Relaxed surfaces of Cu5Sn4Bi2 (P-3m1)

Miller indices refer to the conventional cell with roughly a = 4.2 Å, c = 15.2 Å. A slab's termination, or an adsorbate's site, needn't be the most stable one. Unless it was free, the lattice is the bulk crystal's, which may come from another functional.

A (0001) slab (2 Bi, 5 Cu and 4 Sn atoms), relaxed in r2SCAN+rVV10:
11
Lattice="4.1012 0 0 -2.0506 3.5518 0 0 0 27.1894" pbc="T T F"
Bi 2.051 1.184 7.27
Cu 0 0 8.598
Sn 0 2.368 9.734
Cu 0 0 11.112
Sn 2.051 1.184 12.376
Cu 0 0 13.595
Sn 0 2.368 14.813
Cu 0 0 16.078
Sn 2.051 1.184 17.456
Cu 0 0 18.592
Bi 0 2.368 19.92

A (12-32) slab (16 Bi, 40 Cu and 32 Sn atoms), relaxed in r2SCAN+rVV10:
88
Lattice="10.8509 0 0 3.1002 15.5536 0 0 0 25.0319" pbc="T T F"
Bi 4.283 6.101 7.129
Sn 9.683 11.601 7.603
Sn 2.445 0.962 7.827
Sn 11.595 14.098 7.825
Sn 4.486 3.301 7.969
Cu 13.909 15.445 8.117
Cu 6.561 5.07 8.344
Bi 9.045 6.314 8.414
Cu 3.007 12.99 8.472
Bi 11.475 9.249 8.553
Cu 6.805 2.647 8.857
Cu 2.907 10.565 8.938
Sn 7.627 14.636 8.876
Sn 5.236 11.739 9
Sn 11.491 4.376 9.071
Cu 6.871 0.156 9.263
Sn 9.055 1.512 9.258
Cu 7.746 12.03 9.387
Cu 3.107 5.3 9.46
Cu 0.73 1.676 9.741
Bi 7.775 9.263 9.784
Cu 9.897 13.304 9.78
Bi 5.277 7.006 9.866
Cu 2.905 2.875 10.041
Cu 9.961 10.804 10.2
Sn 12.226 12.11 10.392
Sn 3.908 14.477 10.402
Cu 2.93 0.466 10.543
Sn 7.701 4.377 10.621
Sn 5.284 1.687 10.793
Cu 9.938 5.674 10.843
Bi 1.453 6.991 10.941
Cu 6.248 13.434 10.957
Cu 10.067 3.139 11.218
Bi 3.932 9.674 11.274
Cu 6.262 10.992 11.467
Cu 10.06 0.681 11.749
Sn 10.849 14.942 11.67
Sn 3.809 4.62 11.936
Sn 8.545 12.307 11.943
Sn 1.531 2.06 12.238
Cu 6.169 5.854 12.227
Bi 8.465 7.357 12.409
Cu 13.184 13.778 12.408
Cu 6.192 3.397 12.624
Bi 10.912 9.819 12.623
Cu 2.356 11.322 12.805
Sn 6.995 15.115 12.794
Sn 10.832 4.869 13.089
Sn 4.716 12.556 13.096
Cu 6.217 0.941 13.283
Sn 8.527 2.234 13.362
Cu 2.263 6.184 13.565
Bi 4.594 7.502 13.758
Cu 9.309 14.036 13.814
Cu 2.277 3.741 14.075
Bi 7.073 10.184 14.091
Cu 9.438 11.502 14.189
Sn 3.241 15.489 14.239
Sn 11.676 12.798 14.411
Cu 2.495 1.157 14.489
Sn 4.618 2.698 14.63
Sn 7.151 5.065 14.639
Cu 9.416 6.372 14.832
Cu 5.621 14.301 14.991
Bi 11.601 7.913 15.248
Bi 3.248 10.17 15.166
Cu 9.479 3.872 15.251
Cu 7.796 15.5 15.291
Cu 11.631 5.146 15.644
Cu 5.418 11.876 15.572
Sn 7.221 0.11 15.774
Cu 9.405 1.466 15.769
Sn 3.29 5.437 16.031
Sn 7.886 12.799 15.961
Cu 5.619 6.61 16.093
Sn 0.899 2.54 16.156
Cu 12.571 14.529 16.175
Bi 7.902 7.926 16.479
Cu 5.518 4.186 16.56
Bi 10.332 10.862 16.618
Cu 12.816 12.106 16.688
Cu 5.468 1.731 16.914
Sn 4.039 13.875 17.062
Sn 2.98 0.66 17.205
Sn 7.781 3.078 17.207
Sn 9.694 5.575 17.429
Bi 4.243 11.075 17.902

A (11-24) slab (12 Bi, 30 Cu and 24 Sn atoms), relaxed in r2SCAN+rVV10:
66
Lattice="7.1036 0 0 0 17.3777 0 0 0 24.7492" pbc="T T F"
Sn 1.22 15.396 7.444
Sn 2.529 12.319 7.639
Sn 4.527 3.614 7.733
Bi 5.94 6.464 7.76
Cu 3.542 16.375 7.974
Sn 5.95 17.297 8.136
Bi 1.347 8.689 8.388
Cu 7.092 4.235 8.464
Cu 0.114 13.242 8.527
Sn 4.705 14.236 8.888
Bi 2.31 5.495 8.972
Cu 3.745 1.219 9.062
Cu 3.438 10.153 9.08
Sn 5.781 11.148 9.341
Sn 1.402 2.284 9.43
Cu 5.932 2.266 9.56
Cu 1.206 11.21 9.655
Cu 6.969 15.413 9.769
Bi 4.676 8.014 10.194
Sn 2.329 16.586 10.242
Cu 3.6 3.424 10.333
Cu 3.48 12.296 10.315
Cu 6.984 0.289 10.691
Cu 0.091 9.136 10.725
Bi 5.869 4.771 10.825
Sn 1.171 13.524 10.962
Cu 3.612 14.518 11.388
Sn 4.647 1.361 11.687
Sn 2.457 10.122 11.693
Cu 7.099 2.53 11.888
Bi 1.25 6.954 12.032
Cu 0.034 11.34 11.985
Sn 5.871 15.615 12.145
Sn 4.785 12.366 12.604
Bi 2.302 3.648 12.717
Cu 3.517 16.64 12.765
Cu 3.557 8.072 12.861
Sn 1.095 0.481 13.056
Sn 6.008 9.242 13.062
Cu 7.044 13.462 13.361
Sn 2.381 14.456 13.787
Bi 4.786 5.831 13.924
Cu 3.461 1.467 14.024
Cu 3.671 10.313 14.059
Cu 7.055 7.178 14.417
Cu 0.072 15.684 14.434
Sn 1.223 11.394 14.508
Bi 5.979 2.588 14.555
Cu 3.686 12.567 14.981
Cu 2.346 16.771 15.094
Cu 4.723 8.337 15.189
Sn 2.149 8.318 15.319
Sn 4.874 16.832 15.408
Cu 0.114 0.449 15.669
Cu 6.91 9.383 15.687
Bi 1.242 5.108 15.777
Sn 5.95 13.744 15.861
Cu 3.438 14.738 16.222
Cu 3.564 6.368 16.285
Bi 2.205 1.914 16.362
Sn 4.705 10.683 16.613
Cu 0.009 11.605 16.775
Bi 4.715 4.138 16.989
Sn 6.129 6.988 17.016
Sn 1.023 15.661 17.11
Sn 2.331 12.584 17.305

A (10-13) slab (16 Bi, 40 Cu and 32 Sn atoms), relaxed in r2SCAN+rVV10 with the first 38 atoms held:
88
Lattice="8.2025 0 0 2.0506 18.6612 0 0 0 26.2286" pbc="T T F"
Bi 4.101 6 11.424
Bi 8.202 6 11.424
Sn 2.051 12.235 11.434
Sn 6.152 12.235 11.434
Sn 4.101 18.418 11.408
Sn 8.202 18.418 11.408
Cu 2.051 16.662 11.629
Cu 6.152 16.662 11.629
Cu 4.101 10.52 11.684
Cu 8.202 10.52 11.684
Bi 4.101 2.521 11.889
Bi 8.202 2.521 11.889
Sn 2.051 8.764 11.904
Sn 6.152 8.764 11.904
Sn 4.101 14.947 11.879
Sn 8.202 14.947 11.879
Cu 4.101 0.061 13.062
Cu 8.202 0.061 13.062
Cu 4.101 12.577 13.114
Cu 8.202 12.577 13.114
Cu 2.051 6.432 13.167
Cu 6.152 6.432 13.167
Bi 2.051 3.972 14.34
Bi 6.152 3.972 14.34
Sn 2.051 16.39 14.324
Sn 6.152 16.39 14.324
Sn 4.101 10.207 14.35
Sn 8.202 10.207 14.35
Cu 4.101 14.634 14.545
Cu 8.202 14.634 14.545
Cu 2.051 8.492 14.599
Cu 6.152 8.492 14.599
Bi 2.051 0.493 14.805
Bi 6.152 0.493 14.805
Sn 4.101 6.736 14.82
Sn 8.202 6.736 14.82
Sn 2.051 12.919 14.794
Sn 6.152 12.919 14.794
Bi 2.162 4.265 8.177
Sn 8.25 1.663 8.256
Sn 4.054 14.027 8.307
Bi 6.166 8.053 8.521
Sn 8.218 14.325 8.514
Sn 4.045 1.824 8.573
Bi 2.06 7.46 8.745
Cu 6.121 0.192 8.808
Sn 4.346 10.833 8.831
Sn 7.963 10.797 8.808
Cu 1.978 12.448 8.827
Cu 6.201 12.62 8.832
Sn 6.376 17.022 8.788
Sn 9.984 17.023 8.791
Cu 4.1 18.623 8.812
Bi 5.69 4.779 8.947
Cu 8.148 3.921 9.614
Cu 2.046 10.129 9.727
Cu 4.082 16.293 9.681
Cu 1.98 2.181 10.115
Cu 6.188 2.291 10.075
Cu 4.096 8.522 10.19
Cu 8.214 8.494 10.202
Cu 2.08 14.631 10.156
Cu 6.121 14.687 10.152
Cu 4.111 16.654 16.028
Cu 8.19 16.654 16.034
Cu 4.173 4.196 16.113
Cu 2.02 10.471 16.072
Cu 6.181 10.519 16.074
Cu 8.164 4.301 16.154
Cu 6.154 15.021 16.496
Cu 6.256 2.572 16.615
Cu 8.212 8.845 16.564
Bi 0.493 1.745 17.296
Cu 4.108 6.318 17.398
Cu 8.24 6.503 17.422
Sn 2.326 8.138 17.43
Sn 5.912 8.137 17.44
Cu 2.099 12.537 17.396
Cu 6.084 12.71 17.401
Sn 8.454 14.33 17.406
Sn 3.86 14.362 17.414
Bi 6.137 17.682 17.509
Sn 2.069 4.647 17.652
Sn 4.115 10.839 17.708
Bi 2.055 17.097 17.704
Sn 8.15 11.13 17.908
Bi 4.038 2.18 18.041
Sn 6.201 4.829 17.964

A (01-13) slab (8 Bi, 20 Cu and 16 Sn atoms), relaxed in r2SCAN+rVV10:
44
Lattice="4.1012 0 0 -2.0506 18.6612 0 0 0 29.5151" pbc="T T F"
Sn 0.001 4.535 7.468
Cu 2.052 6.11 7.679
Bi 0.002 7.817 7.738
Cu 2.052 4.07 9.099
Sn 2.05 6.572 10.235
Sn 0.001 0.301 10.292
Cu 2.052 1.946 10.48
Cu 0 8.206 10.45
Sn 0.001 3.57 10.588
Bi 2.053 10.018 10.693
Cu -0.001 6.072 11.907
Cu 0.004 18.605 11.947
Sn 0.002 8.562 13.026
Sn 2.049 2.342 13.083
Bi 0.007 12.016 13.205
Cu 0 4.036 13.274
Bi 2.054 14.827 13.314
Cu 2.055 10.221 13.396
Cu 0.004 16.593 13.543
Sn 2.056 18.202 13.51
Sn 2.051 5.731 13.599
Cu -0.002 2 14.759
Cu 2.052 8.141 14.756
Sn 0 4.409 15.916
Sn 2.045 10.599 16.005
Cu -0.004 12.208 15.972
Cu 2.046 18.58 16.119
Cu 2.05 6.104 16.241
Bi 2.047 13.975 16.201
Bi -0.007 16.785 16.31
Sn 0.001 7.799 16.432
Sn 2.049 1.578 16.489
Cu 2.051 4.068 17.608
Cu -0.004 10.197 17.569
Bi -0.002 0.122 18.822
Sn 2.049 6.57 18.927
Cu -0.001 8.194 19.035
Cu 2.05 1.935 19.065
Sn 2.05 9.84 19.223
Sn 0.001 3.568 19.28
Cu -0.001 6.07 20.417
Bi 2.049 2.323 21.777
Cu -0.002 4.03 21.836
Sn 2.049 5.605 22.047

A (11-25) slab (14 Bi, 35 Cu and 28 Sn atoms), relaxed in r2SCAN+rVV10:
77
Lattice="7.1036 0 0 3.5518 18.4345 0 0 0 26.0646" pbc="T T F"
Sn 8.266 10.634 7.398
Sn 2.244 7.339 7.677
Bi 1.129 4.148 7.793
Cu 3.505 11.535 8.017
Bi 2.365 0.738 8.108
Sn 4.522 16.215 8.216
Cu 7.075 8.408 8.286
Sn 5.909 12.441 8.34
Cu 3.53 5.196 8.571
Sn 4.656 9.343 8.774
Cu 7.144 1.857 8.942
Cu 7.014 16.875 9.039
Sn 6.016 6.134 9.074
Bi 4.556 2.815 9.261
Cu 3.686 13.681 9.284
Bi 9.43 17.953 9.636
Cu 7.019 10.408 9.741
Cu 5.926 14.673 9.831
Sn 8.472 14.743 9.832
Cu 3.582 7.22 9.988
Cu 7.123 3.983 10.271
Sn 2.293 11.534 10.285
Sn 8.286 8.228 10.613
Cu 3.621 15.781 10.783
Sn 2.362 5.037 10.946
Cu 7.003 12.571 10.915
Bi 1.256 1.696 11.347
Cu 3.543 9.329 11.298
Bi 5.926 16.97 11.516
Cu 7.072 6.077 11.632
Cu 3.666 2.906 11.824
Sn 4.63 13.544 11.849
Sn 5.866 10.37 12.039
Cu 7.106 14.628 12.24
Sn 4.754 7.161 12.333
Sn 6.003 3.836 12.654
Cu 3.452 11.375 12.708
Bi 4.836 0.621 12.872
Cu 7.104 8.17 13.032
Bi 9.372 15.718 13.193
Cu 3.652 4.965 13.356
Sn 8.204 12.503 13.411
Sn 2.349 9.179 13.732
Cu 7.101 1.711 13.825
Sn 1.237 5.969 14.026
Sn 2.474 2.796 14.216
Cu 3.437 13.433 14.24
Cu 7.135 10.262 14.433
Bi 4.73 17.804 14.549
Bi 5.847 14.644 14.718
Cu 3.56 7.01 14.766
Cu 7.204 3.768 15.15
Sn 4.741 11.303 15.119
Cu 3.482 0.558 15.282
Sn 5.921 8.112 15.452
Sn 4.811 4.805 15.78
Cu 7.085 12.357 15.794
Cu 3.522 9.119 16.076
Sn 5.735 1.596 16.233
Cu 1.178 1.667 16.233
Cu 7.188 5.931 16.324
Bi 8.329 16.821 16.428
Cu 3.417 2.658 16.78
Bi 9.651 13.525 16.803
Sn 8.191 10.205 16.991
Cu 3.641 17.899 17.025
Cu 7.063 14.482 17.123
Sn 2.448 6.996 17.291
Cu 3.573 11.143 17.494
Sn 1.194 3.898 17.724
Sn 2.582 0.124 17.848
Cu 7.132 7.932 17.778
Cu 3.599 4.804 18.047
Bi 4.739 15.602 17.957
Bi 5.975 12.191 18.271
Sn 4.86 9 18.387
Sn 5.941 5.705 18.667

A (21-31) slab (16 Bi, 40 Cu and 32 Sn atoms), relaxed in r2SCAN+rVV10:
88
Lattice="10.8509 0 0 3.8753 15.3788 0 0 0 24.9293" pbc="T T F"
Sn 11.773 13.83 7.417
Sn 7.891 3.337 7.75
Sn 5.676 11.513 7.698
Bi 7.769 9.259 7.75
Cu 3.194 12.525 7.816
Cu 14.07 15.008 7.909
Cu 10.234 2.049 8.135
Bi 5.945 6.817 8.102
Cu 10.158 4.495 8.207
Sn 1.724 0.728 8.283
Bi 1.741 5.46 8.323
Sn 7.607 13.706 8.562
Sn 3.79 3.301 8.877
Cu 10.012 9.903 8.944
Cu 9.935 12.424 8.942
Sn 12.225 11.134 9.147
Cu 9.98 14.867 9.107
Cu 6.136 2.048 9.317
Bi 3.455 8.198 9.314
Sn 8.407 0.737 9.546
Cu 6.181 4.5 9.486
Cu 3.926 10.98 9.648
Bi 8.586 5.841 9.891
Cu 6.086 9.707 9.901
Sn 3.942 13.733 10.027
Cu 6.108 12.24 10.337
Sn 10.875 3.278 10.389
Cu 2.317 1.9 10.631
Cu 6.245 14.791 10.591
Sn 8.396 10.93 10.665
Cu 2.284 4.513 10.791
Bi 10.915 8.282 10.88
Sn 4.662 0.636 10.992
Sn 10.884 13.405 11.226
Bi 4.621 5.785 11.32
Cu 13.21 9.67 11.334
Cu 13.213 12.149 11.552
Sn 6.955 3.212 11.683
Cu 13.13 14.718 11.816
Cu 9.219 1.802 11.924
Sn 4.692 10.683 12.118
Cu 9.264 4.348 12.2
Bi 6.998 8.216 12.166
Sn 0.723 0.587 12.339
Sn 7.028 13.268 12.59
Cu 9.338 9.507 12.729
Sn 3.058 3.172 12.811
Bi 11.603 5.639 12.764
Cu 9.383 12.054 13.006
Cu 9.347 14.516 13.114
Sn 11.646 10.643 13.246
Cu 5.389 1.706 13.377
Cu 5.391 4.185 13.595
Bi 3.13 8.071 13.609
Sn 7.717 0.451 13.703
Sn 13.939 13.219 13.937
Bi 7.686 5.573 14.049
Cu 5.467 9.343 14.138
Sn 10.205 2.925 14.265
Cu 5.433 11.955 14.298
Cu 5.381 14.443 14.339
Sn 7.726 10.577 14.54
Cu 1.643 1.616 14.592
Sn 3.809 0.122 14.902
Cu 1.665 4.149 15.028
Bi 10.016 8.014 15.039
Cu 3.824 2.875 15.281
Cu 12.42 9.355 15.444
Sn 10.194 13.119 15.383
Bi 4.295 5.658 15.615
Cu 12.465 11.807 15.612
Sn 6.377 2.722 15.782
Cu 12.497 14.367 15.822
Cu 8.667 1.431 15.988
Cu 8.589 3.953 15.985
Sn 3.96 10.555 16.052
Sn 0.144 0.149 16.368
Bi 6.009 8.395 16.606
Sn 6.027 13.128 16.646
Cu 8.443 9.361 16.722
Bi 1.806 7.039 16.828
Cu 8.368 11.806 16.794
Cu 8.407 14.226 17.02
Cu 4.556 1.33 17.113
Sn 2.074 2.342 17.231
Bi 10.832 4.596 17.179
Sn 10.71 10.519 17.18
Sn 6.829 0.025 17.513

A (02-23) slab (14 Bi, 35 Cu and 28 Sn atoms), relaxed in r2SCAN+rVV10:
77
Lattice="4.1012 0 0 -2.0506 32.44 0 0 0 26.2328" pbc="T T F"
Bi 2.051 8.169 7.494
Sn 0 18.933 7.528
Sn 2.051 29.772 7.561
Sn 2.051 11.374 8.137
Cu 0 9.725 8.204
Cu 2.051 20.39 8.198
Cu 0 31.298 8.254
Bi 0 22.024 8.716
Sn 0 0.373 8.777
Sn 0 14.348 8.909
Cu 2.051 18.042 8.949
Sn 2.051 3.186 9.036
Cu 0 28.934 8.985
Bi 2.051 24.927 9.448
Cu 0 11.786 9.742
Cu 0 4.722 9.794
Cu 2.051 15.704 9.801
Cu 0 26.58 9.902
Bi 2.051 6.421 10.066
Cu 2.051 13.282 10.426
Sn 0 17.259 10.373
Sn 2.051 28.133 10.393
Cu 0 2.357 10.544
Bi 0 9.182 10.817
Sn 2.051 20.05 10.781
Sn 0 30.951 10.828
Cu 2.051 10.954 11.158
Cu 0 21.597 11.429
Cu 0 0.032 11.515
Sn 2.051 1.655 12.051
Sn 0 12.512 12.211
Bi 2.051 23.275 12.151
Cu 0 19.131 12.287
Cu 2.051 30.054 12.301
Sn 0 4.331 12.396
Sn 2.051 15.169 12.359
Bi 0 26.062 12.559
Cu 2.051 5.89 13.039
Cu 0 16.803 13.116
Cu 2.051 27.717 13.193
Bi 0 7.545 13.674
Sn 0 29.276 13.837
Cu 2.051 3.553 13.932
Cu 0 14.475 13.945
Sn 2.051 18.437 13.874
Sn 0 21.095 14.021
Bi 2.051 10.332 14.082
Sn 2.051 31.951 14.181
Cu 2.051 1.135 14.717
Cu 0 12.01 14.804
Cu 2.051 22.653 15.075
Sn 0 2.656 15.405
Bi 0 24.425 15.415
Sn 2.051 13.557 15.452
Cu 0 31.249 15.689
Sn 2.051 5.474 15.84
Cu 2.051 20.325 15.807
Sn 0 16.348 15.86
Bi 2.051 27.185 16.167
Cu 0 7.027 16.33
Cu 2.051 17.902 16.431
Cu 0 28.884 16.439
Cu 0 21.82 16.491
Bi 2.051 8.68 16.785
Cu 0 4.672 17.248
Sn 2.051 30.421 17.197
Cu 2.051 15.565 17.284
Sn 0 19.259 17.324
Sn 2.051 0.793 17.455
Bi 0 11.583 17.517
Cu 0 2.308 17.979
Cu 2.051 13.217 18.035
Cu 0 23.881 18.029
Sn 2.051 22.232 18.096
Sn 2.051 3.834 18.672
Sn 0 14.674 18.705
Bi 2.051 25.438 18.739
